Relaxed structures from a DFT study of rutile TiO2; (001) film clamped to the lattice of MoO2

They can include metastable forms, forms that only their symmetry keeps from distorting, and reference structures, such as a clean host or a free molecule. Many lattices were held, and may come from another functional. Learned potentials proposed many of the starting structures, and made any amorphous part.

A crystal, started in the rutile structure (TiO2), loosely relaxed in PBEsol while clamped as a (001) film:
{"group": "C2", "cell": {"a": 13.39, "b": 6.853, "c": 6.853, "beta": 120.75}, "sites": [["O", "2a", 0, 0.1786, 0], ["O", "2a", 0, 0.5555, 0], ["O", "2b", 0, 0.0618, 0.5], ["O", "2b", 0, 0.6887, 0.5], ["O", "4c", 0.1237, 0.3702, 0.4322], ["O", "4c", 0.1238, 0.3702, 0.8092], ["O", "4c", 0.1242, 0.8728, 0.3164], ["O", "4c", 0.125, 0.8745, 0.9414], ["O", "4c", 0.2494, 0.6776, 0.7462], ["O", "4c", 0.2498, 0.0558, 0.7449], ["Ti", "2a", 0, 0.9098, 0], ["Ti", "2b", 0, 0.3333, 0.5], ["Ti", "4c", 0.1249, 0.8603, 0.5907], ["Ti", "4c", 0.1259, 0.3887, 0.1569], ["Ti", "4c", 0.2491, 0.3921, 0.7708]]}

A crystal, started in the rutile structure (TiO2), loosely relaxed in PBEsol while clamped as a (001) film:
{"group": "Ima2", "cell": {"a": 11.528, "b": 6.853, "c": 6.853}, "sites": [["O", "4a", 0, 0, 0.5736], ["O", "4a", 0, 0, 0.9493], ["O", "4b", 0.25, 0.0013, 0.9484], ["O", "4b", 0.25, 0.0055, 0.5723], ["O", "8c", 0.1243, 0.6843, 0.7527], ["O", "8c", 0.1244, 0.1921, 0.2519], ["Ti", "4a", 0, 0, 0.223], ["Ti", "4b", 0.25, 0.5218, 0.7259], ["Ti", "8c", 0.1248, 0.0324, 0.7447]]}

A crystal, started in the rutile structure (TiO2), relaxed in PBEsol while clamped as a (001) film:
{"group": "I-4", "cell": {"a": 6.853, "c": 11.506}, "sites": [["O", "8g", 0.058, 0.2474, 0.9366], ["O", "8g", 0.0583, 0.2505, 0.1882], ["O", "8g", 0.0652, 0.2548, 0.4369], ["O", "8g", 0.0659, 0.2504, 0.6881], ["Ti", "8g", 0.2144, 0.7534, 0.1873], ["Ti", "8g", 0.2211, 0.7287, 0.9373]]}

A crystal, started in the rutile structure (TiO2), relaxed in r2SCAN+rVV10 while clamped as a (001) film:
{"group": "I-4", "cell": {"a": 6.856, "c": 11.532}, "sites": [["O", "8g", 0.0579, 0.2473, 0.9365], ["O", "8g", 0.058, 0.2504, 0.1884], ["O", "8g", 0.0645, 0.2549, 0.4372], ["O", "8g", 0.0654, 0.2501, 0.6879], ["Ti", "8g", 0.2152, 0.7538, 0.1874], ["Ti", "8g", 0.2226, 0.7287, 0.9374]]}

A crystal, started in the rutile structure (TiO2), relaxed in LDA while clamped as a (001) film:
{"group": "I-4", "cell": {"a": 6.808, "c": 11.393}, "sites": [["O", "8g", 0.0579, 0.248, 0.937], ["O", "8g", 0.0582, 0.2505, 0.1879], ["O", "8g", 0.0633, 0.2538, 0.4367], ["O", "8g", 0.0638, 0.2504, 0.6883], ["Ti", "8g", 0.2171, 0.753, 0.1874], ["Ti", "8g", 0.2232, 0.7296, 0.9373]]}
